Relaxed structures from a DFT study of tBuCOOH adsorbed on hydroxylated anatase TiO2(001), with 4.7 terminal OH per nm²

They can include metastable forms and reference structures, such as a clean host or a free molecule. Learned potentials proposed many of the starting structures, and made any amorphous part.

A slab (C5H22O80Ti36), relaxed in r2SCAN+rVV10 with the first 63 atoms held:
143
Lattice="11.3252 0 0 0 11.3252 0 0 0 33" pbc="T T F"
H 8.209 0.358 5
H 1.219 0.565 5.51
H 5.074 3.08 5.616
O 7.602 0.597 5.709
H 11.316 2.146 5.725
O 0.296 0.587 5.818
O 3.492 0.589 5.821
H 3.692 1.567 5.768
H 7.426 2.144 5.76
O 11.254 3.138 5.788
O 4.137 3.077 5.883
O 7.269 3.125 5.881
O 0.017 5.879 6.621
O 3.733 5.895 6.627
O 7.56 5.909 6.598
O 11.28 9.149 6.622
O 3.805 9.166 6.598
O 7.571 9.197 6.658
Ti 11.31 4.165 7.205
Ti 3.755 10.856 7.22
Ti 7.536 10.867 7.233
Ti 3.772 4.221 7.28
Ti 7.527 4.213 7.252
Ti 11.322 10.812 7.269
Ti -0.001 7.499 7.414
Ti 3.772 7.538 7.405
Ti 7.549 7.511 7.417
O 9.453 11.131 7.65
O 5.666 11.151 7.643
O 1.909 3.917 7.657
O 9.411 4.004 7.693
O 5.644 4.198 7.778
O 5.663 7.532 7.775
O 9.434 7.519 7.785
O 1.884 7.566 7.78
O 1.871 10.9 7.752
O 3.765 3.738 9.233
O 7.541 3.722 9.218
O 11.323 3.737 9.187
O 7.551 11.246 9.197
O 11.315 11.25 9.237
O 3.781 11.277 9.204
O 3.774 7.502 9.328
O 7.546 7.479 9.333
O 11.324 7.494 9.337
Ti 1.874 3.714 9.639
Ti 9.431 3.734 9.633
Ti 5.655 11.305 9.639
Ti 9.438 11.298 9.65
Ti 5.659 3.75 9.663
Ti 1.887 7.501 9.727
Ti 5.658 7.518 9.728
Ti 9.437 7.51 9.728
Ti 1.89 11.271 9.658
O 1.877 1.839 10.058
O 5.665 1.846 10.059
O 9.434 1.844 10.06
O 1.883 5.615 10.093
O 5.657 5.631 10.125
O 9.435 5.617 10.103
O 1.894 9.389 10.119
O 5.66 9.404 10.093
O 9.427 9.398 10.096
O 1.89 11.291 11.649
O 5.652 11.288 11.615
O 9.434 11.295 11.634
O 1.874 3.72 11.673
O 5.658 3.727 11.694
O 9.44 3.725 11.68
O 1.881 7.504 11.689
O 5.661 7.519 11.69
O 9.434 7.513 11.682
Ti 1.881 9.409 12.038
Ti 5.66 9.414 12.029
Ti 9.432 9.415 12.028
Ti 1.88 1.85 12.109
Ti 5.661 1.841 12.081
Ti 9.435 1.86 12.097
Ti 1.879 5.596 12.11
Ti 5.666 5.601 12.124
Ti 9.433 5.6 12.113
O 3.772 9.403 12.43
O 7.545 9.406 12.425
O 11.32 9.419 12.426
O 3.771 1.827 12.528
O 7.549 1.816 12.504
O -0.001 5.619 12.535
O 3.767 5.618 12.546
O 11.318 1.819 12.553
O 7.547 5.609 12.562
O 5.668 1.512 14
O 9.451 5.913 14.049
O 1.883 9.441 13.986
O 5.656 9.434 13.982
O 9.435 9.42 13.978
O 1.901 1.652 14.072
O 9.404 1.67 14.07
O 1.878 5.882 14.072
O 5.647 5.867 14.078
Ti 3.77 9.409 14.344
Ti 7.546 9.396 14.347
Ti 11.32 9.442 14.348
Ti 3.785 1.391 14.493
Ti 7.552 1.385 14.48
Ti 11.322 1.438 14.535
Ti 3.774 6.081 14.504
Ti 7.553 6.072 14.545
Ti 11.311 6.12 14.505
O 0.023 7.796 15.13
O 3.752 7.767 15.123
O 7.54 7.782 15.149
O 7.56 11.05 15.131
O 3.756 11.054 15.144
O 11.312 11.069 15.153
O 7.282 2.487 15.937
O 11.271 2.49 15.948
H 4.043 3.449 15.878
H 11.161 3.484 15.934
O 3.763 4.955 15.928
O 4.01 2.444 15.962
H 7.572 4.046 16.022
O 7.61 5.039 15.957
O 11.267 5.048 15.966
H 6.38 2.433 16.29
H 3.039 4.831 16.595
H 0.598 5.04 16.698
H 3.064 2.326 17.288
O 1.851 4.313 17.661
O 2.425 2.188 18.05
C 1.667 3.235 18.242
H 10.268 3.916 18.204
H 10.896 1.427 18.305
C 10.814 4.077 19.135
H 11.2 5.096 19.139
C 0.034 1.63 19.271
C 0.606 3.05 19.309
H 0.806 0.883 19.449
H 10.599 1.535 20.049
H 10.107 3.977 19.96
C 1.33 3.29 20.649
H 1.744 4.299 20.697
H 2.136 2.57 20.795
H 0.612 3.174 21.462

A slab (C5H22O80Ti36), relaxed in r2SCAN+rVV10 with the first 63 atoms held:
143
Lattice="11.3252 0 0 0 11.3252 0 0 0 33" pbc="T T F"
H 8.209 0.358 5
H 1.219 0.565 5.51
H 5.074 3.08 5.616
O 7.602 0.597 5.709
H 11.316 2.146 5.725
O 0.296 0.587 5.818
O 3.492 0.589 5.821
H 3.692 1.567 5.768
H 7.426 2.144 5.76
O 11.254 3.138 5.788
O 4.137 3.077 5.883
O 7.269 3.125 5.881
O 0.017 5.879 6.621
O 3.733 5.895 6.627
O 7.56 5.909 6.598
O 11.28 9.149 6.622
O 3.805 9.166 6.598
O 7.571 9.197 6.658
Ti 11.31 4.165 7.205
Ti 3.755 10.856 7.22
Ti 7.536 10.867 7.233
Ti 3.772 4.221 7.28
Ti 7.527 4.213 7.252
Ti 11.322 10.812 7.269
Ti -0.001 7.499 7.414
Ti 3.772 7.538 7.405
Ti 7.549 7.511 7.417
O 9.453 11.131 7.65
O 5.666 11.151 7.643
O 1.909 3.917 7.657
O 9.411 4.004 7.693
O 5.644 4.198 7.778
O 5.663 7.532 7.775
O 9.434 7.519 7.785
O 1.884 7.566 7.78
O 1.871 10.9 7.752
O 3.765 3.738 9.233
O 7.541 3.722 9.218
O 11.323 3.737 9.187
O 7.551 11.246 9.197
O 11.315 11.25 9.237
O 3.781 11.277 9.204
O 3.774 7.502 9.328
O 7.546 7.479 9.333
O 11.324 7.494 9.337
Ti 1.874 3.714 9.639
Ti 9.431 3.734 9.633
Ti 5.655 11.305 9.639
Ti 9.438 11.298 9.65
Ti 5.659 3.75 9.663
Ti 1.887 7.501 9.727
Ti 5.658 7.518 9.728
Ti 9.437 7.51 9.728
Ti 1.89 11.271 9.658
O 1.877 1.839 10.058
O 5.665 1.846 10.059
O 9.434 1.844 10.06
O 1.883 5.615 10.093
O 5.657 5.631 10.125
O 9.435 5.617 10.103
O 1.894 9.389 10.119
O 5.66 9.404 10.093
O 9.427 9.398 10.096
O 5.636 11.283 11.608
O 1.905 3.723 11.662
O 5.661 3.721 11.695
O 9.371 3.728 11.658
O 1.877 7.51 11.669
O 5.66 7.522 11.699
O 9.451 7.504 11.689
O 1.861 11.294 11.664
O 9.476 11.293 11.651
Ti 1.864 9.412 12.048
Ti 5.676 9.411 12.036
Ti 5.641 1.827 12.078
Ti 1.878 1.865 12.098
Ti 9.413 1.873 12.08
Ti 1.883 5.611 12.084
Ti 5.66 5.59 12.118
Ti 9.408 5.597 12.111
Ti 9.493 9.411 12.058
O 3.774 9.414 12.44
O 7.574 9.417 12.428
O 3.754 1.82 12.53
O 7.534 1.766 12.479
O 11.304 1.885 12.504
O 11.312 5.543 12.506
O 3.775 5.63 12.521
O 0.02 9.365 12.5
O 7.524 5.644 12.564
O 5.661 1.487 13.988
O 1.886 6.014 13.976
O 9.469 9.33 14.009
O 1.889 9.386 14.008
O 5.679 9.471 13.987
O 1.867 1.774 14.091
O 9.378 1.884 14.07
O 5.619 5.764 14.118
O 9.431 5.77 14.061
Ti 3.801 9.428 14.342
Ti 7.594 9.392 14.332
Ti 3.774 1.433 14.513
Ti 7.543 1.412 14.458
Ti 11.296 1.552 14.463
Ti 11.311 5.977 14.455
Ti 3.761 6.093 14.475
Ti 0.06 9.391 14.493
Ti 7.539 6.038 14.562
O 11.12 11.203 14.819
O 11.238 7.649 15.127
O 3.804 7.775 15.118
O 7.519 7.753 15.118
O 3.724 11.068 15.141
O 7.647 11.07 15.086
O 4.041 2.481 15.926
O 7.199 2.49 15.922
O 0.282 4.949 15.875
O 3.392 4.971 15.897
H 3.839 3.459 15.986
O 7.585 5.048 16.014
O 11.244 2.452 16.106
H 0.112 3.974 16.058
H 7.523 4.056 16.058
H 2.442 4.944 16.117
H 6.261 2.482 16.182
O 0.88 9.709 16.491
H 0.548 7.476 16.65
H 10.58 2.203 16.756
C 1.279 8.998 17.422
O 1.046 7.712 17.481
H 3.99 9.409 17.506
H 2.519 0.119 17.563
H 3.545 7.938 18.39
C 3.523 9.027 18.416
C 2.089 11.089 18.5
H 1.078 0.165 18.582
C 2.087 9.564 18.567
H 2.685 0.158 19.325
H 4.115 9.372 19.266
C 1.488 9.075 19.892
H 1.514 7.989 19.964
H 0.453 9.405 20.003
H 2.067 9.493 20.717

A slab (C5H22O80Ti36), relaxed in r2SCAN+rVV10 with the first 63 atoms held:
143
Lattice="11.3252 0 0 0 11.3252 0 0 0 33" pbc="T T F"
H 8.209 0.358 5
H 1.219 0.565 5.51
H 5.074 3.08 5.616
O 7.602 0.597 5.709
H 11.316 2.146 5.725
O 0.296 0.587 5.818
O 3.492 0.589 5.821
H 3.692 1.567 5.768
H 7.426 2.144 5.76
O 11.254 3.138 5.788
O 4.137 3.077 5.883
O 7.269 3.125 5.881
O 0.017 5.879 6.621
O 3.733 5.895 6.627
O 7.56 5.909 6.598
O 11.28 9.149 6.622
O 3.805 9.166 6.598
O 7.571 9.197 6.658
Ti 11.31 4.165 7.205
Ti 3.755 10.856 7.22
Ti 7.536 10.867 7.233
Ti 3.772 4.221 7.28
Ti 7.527 4.213 7.252
Ti 11.322 10.812 7.269
Ti -0.001 7.499 7.414
Ti 3.772 7.538 7.405
Ti 7.549 7.511 7.417
O 9.453 11.131 7.65
O 5.666 11.151 7.643
O 1.909 3.917 7.657
O 9.411 4.004 7.693
O 5.644 4.198 7.778
O 5.663 7.532 7.775
O 9.434 7.519 7.785
O 1.884 7.566 7.78
O 1.871 10.9 7.752
O 3.765 3.738 9.233
O 7.541 3.722 9.218
O 11.323 3.737 9.187
O 7.551 11.246 9.197
O 11.315 11.25 9.237
O 3.781 11.277 9.204
O 3.774 7.502 9.328
O 7.546 7.479 9.333
O 11.324 7.494 9.337
Ti 1.874 3.714 9.639
Ti 9.431 3.734 9.633
Ti 5.655 11.305 9.639
Ti 9.438 11.298 9.65
Ti 5.659 3.75 9.663
Ti 1.887 7.501 9.727
Ti 5.658 7.518 9.728
Ti 9.437 7.51 9.728
Ti 1.89 11.271 9.658
O 1.877 1.839 10.058
O 5.665 1.846 10.059
O 9.434 1.844 10.06
O 1.883 5.615 10.093
O 5.657 5.631 10.125
O 9.435 5.617 10.103
O 1.894 9.389 10.119
O 5.66 9.404 10.093
O 9.427 9.398 10.096
O 5.65 11.282 11.605
O 9.47 11.294 11.645
O 1.932 3.728 11.65
O 5.673 3.721 11.695
O 9.391 3.727 11.667
O 1.869 7.507 11.675
O 5.66 7.523 11.7
O 9.434 7.506 11.686
O 1.846 11.293 11.673
Ti 5.64 9.41 12.037
Ti 9.451 9.413 12.037
Ti 5.663 1.824 12.075
Ti 1.904 1.874 12.09
Ti 9.441 1.869 12.088
Ti 1.903 5.61 12.084
Ti 5.677 5.589 12.117
Ti 9.427 5.599 12.114
Ti 1.825 9.412 12.065
O 3.741 9.421 12.443
O 7.541 9.42 12.43
O 3.779 1.804 12.51
O 7.558 1.786 12.494
O 0.004 1.897 12.501
O 0.006 5.547 12.507
O 3.798 5.646 12.517
O 11.3 9.355 12.494
O 7.542 5.64 12.567
O 5.679 1.458 13.979
O 1.915 5.927 13.992
O 1.844 9.325 14.03
O 9.427 9.377 13.991
O 5.642 9.468 13.99
O 9.421 1.769 14.08
O 1.917 1.91 14.08
O 5.647 5.754 14.121
O 9.454 5.82 14.057
Ti 3.724 9.42 14.341
Ti 7.519 9.399 14.335
Ti 3.795 1.444 14.505
Ti 7.561 1.393 14.46
Ti 0.044 1.566 14.464
Ti 0.031 5.962 14.462
Ti 3.793 6.078 14.482
Ti 11.256 9.381 14.483
Ti 7.565 6.046 14.558
O 0.142 11.209 14.778
O 0.029 7.638 15.129
O 3.817 7.756 15.105
O 7.535 7.765 15.129
O 3.676 11.078 15.109
O 7.614 11.053 15.123
O 4.124 2.479 15.921
O 7.212 2.497 15.897
O 0.209 4.925 15.887
O 3.463 4.961 15.923
H 3.916 3.456 15.99
O 7.629 5.053 16.009
O 11.255 2.414 16.129
H 6.264 2.503 16.133
H 0.046 3.957 16.093
H 7.562 4.062 16.054
H 2.522 4.921 16.161
O 10.472 9.727 16.49
H 10.814 7.496 16.681
H 10.718 2.036 16.832
O 10.377 7.757 17.541
C 10.129 9.035 17.457
H 8.977 0.191 17.613
H 7.452 9.546 17.556
H 7.844 8.058 18.439
C 7.903 9.146 18.466
C 9.413 11.154 18.545
H 10.444 0.185 18.616
C 9.359 9.629 18.615
H 7.324 9.511 19.317
H 8.847 0.249 19.377
C 9.945 9.121 19.937
H 9.884 8.036 20.006
H 10.991 9.416 20.046
H 9.383 9.554 20.765

A slab (C5H22O80Ti36), relaxed in r2SCAN+rVV10 with the first 63 atoms held:
143
Lattice="11.3252 0 0 0 11.3252 0 0 0 33" pbc="T T F"
H 8.209 0.358 5
H 1.219 0.565 5.51
H 5.074 3.08 5.616
O 7.602 0.597 5.709
H 11.316 2.146 5.725
O 0.296 0.587 5.818
O 3.492 0.589 5.821
H 3.692 1.567 5.768
H 7.426 2.144 5.76
O 11.254 3.138 5.788
O 4.137 3.077 5.883
O 7.269 3.125 5.881
O 0.017 5.879 6.621
O 3.733 5.895 6.627
O 7.56 5.909 6.598
O 11.28 9.149 6.622
O 3.805 9.166 6.598
O 7.571 9.197 6.658
Ti 11.31 4.165 7.205
Ti 3.755 10.856 7.22
Ti 7.536 10.867 7.233
Ti 3.772 4.221 7.28
Ti 7.527 4.213 7.252
Ti 11.322 10.812 7.269
Ti -0.001 7.499 7.414
Ti 3.772 7.538 7.405
Ti 7.549 7.511 7.417
O 9.453 11.131 7.65
O 5.666 11.151 7.643
O 1.909 3.917 7.657
O 9.411 4.004 7.693
O 5.644 4.198 7.778
O 5.663 7.532 7.775
O 9.434 7.519 7.785
O 1.884 7.566 7.78
O 1.871 10.9 7.752
O 3.765 3.738 9.233
O 7.541 3.722 9.218
O 11.323 3.737 9.187
O 7.551 11.246 9.197
O 11.315 11.25 9.237
O 3.781 11.277 9.204
O 3.774 7.502 9.328
O 7.546 7.479 9.333
O 11.324 7.494 9.337
Ti 1.874 3.714 9.639
Ti 9.431 3.734 9.633
Ti 5.655 11.305 9.639
Ti 9.438 11.298 9.65
Ti 5.659 3.75 9.663
Ti 1.887 7.501 9.727
Ti 5.658 7.518 9.728
Ti 9.437 7.51 9.728
Ti 1.89 11.271 9.658
O 1.877 1.839 10.058
O 5.665 1.846 10.059
O 9.434 1.844 10.06
O 1.883 5.615 10.093
O 5.657 5.631 10.125
O 9.435 5.617 10.103
O 1.894 9.389 10.119
O 5.66 9.404 10.093
O 9.427 9.398 10.096
O 5.648 11.288 11.608
O 9.431 11.295 11.635
O 1.867 3.72 11.673
O 5.66 3.725 11.695
O 9.44 3.726 11.679
O 1.889 7.505 11.688
O 5.662 7.522 11.691
O 9.432 7.512 11.684
O 1.884 11.293 11.651
Ti 1.885 9.408 12.038
Ti 5.66 9.411 12.03
Ti 9.43 9.415 12.028
Ti 5.648 1.833 12.083
Ti 1.875 1.85 12.11
Ti 9.425 1.864 12.093
Ti 1.886 5.596 12.111
Ti 5.674 5.595 12.12
Ti 9.435 5.602 12.119
O 3.772 9.424 12.433
O 7.545 9.414 12.427
O 11.321 9.406 12.425
O 3.758 1.847 12.537
O 7.543 1.823 12.509
O 11.307 1.819 12.546
O 0.004 5.622 12.549
O 3.776 5.623 12.535
O 7.553 5.613 12.561
O 5.66 1.442 13.982
O 1.882 9.425 13.987
O 5.657 9.439 13.984
O 9.437 9.413 13.978
O 1.875 1.646 14.078
O 9.4 1.673 14.077
O 1.897 5.882 14.061
O 5.654 5.856 14.075
O 9.453 5.887 14.057
Ti 11.32 9.415 14.341
Ti 3.772 9.431 14.35
Ti 7.546 9.398 14.35
Ti 3.774 1.405 14.511
Ti 7.534 1.38 14.479
Ti 11.305 1.42 14.52
Ti 0.001 6.092 14.516
Ti 3.788 6.103 14.49
Ti 7.561 6.067 14.55
O 0.017 7.778 15.133
O 3.761 7.772 15.12
O 7.543 7.778 15.146
O 7.575 11.045 15.141
O 11.318 11.068 15.125
O 3.741 11.049 15.167
O 4.02 2.48 15.907
O 7.189 2.501 15.899
O 11.236 2.522 15.943
H 3.939 3.482 15.931
H 11.139 4.061 15.909
H 7.537 4.053 16.031
O 0.016 5.045 15.988
O 3.778 5.014 15.963
O 7.599 5.045 15.973
H 6.252 2.49 16.163
H 3.164 5.187 16.701
H 0.418 2.494 16.805
H 1.05 4.919 17.216
O 1.796 4.893 17.898
O 1.248 2.729 18.15
H 4.703 3.975 18.311
C 1.927 3.691 18.465
H 3.718 1.697 19.024
H 4.02 5.466 18.981
C 4.225 4.416 19.188
C 2.957 3.65 19.578
C 3.293 2.196 19.897
H 4.934 4.368 20.016
H 2.406 1.643 20.204
H 2.058 5.369 20.584
H 4.024 2.164 20.706
C 2.298 4.327 20.795
H 1.384 3.807 21.087
H 2.994 4.295 21.635
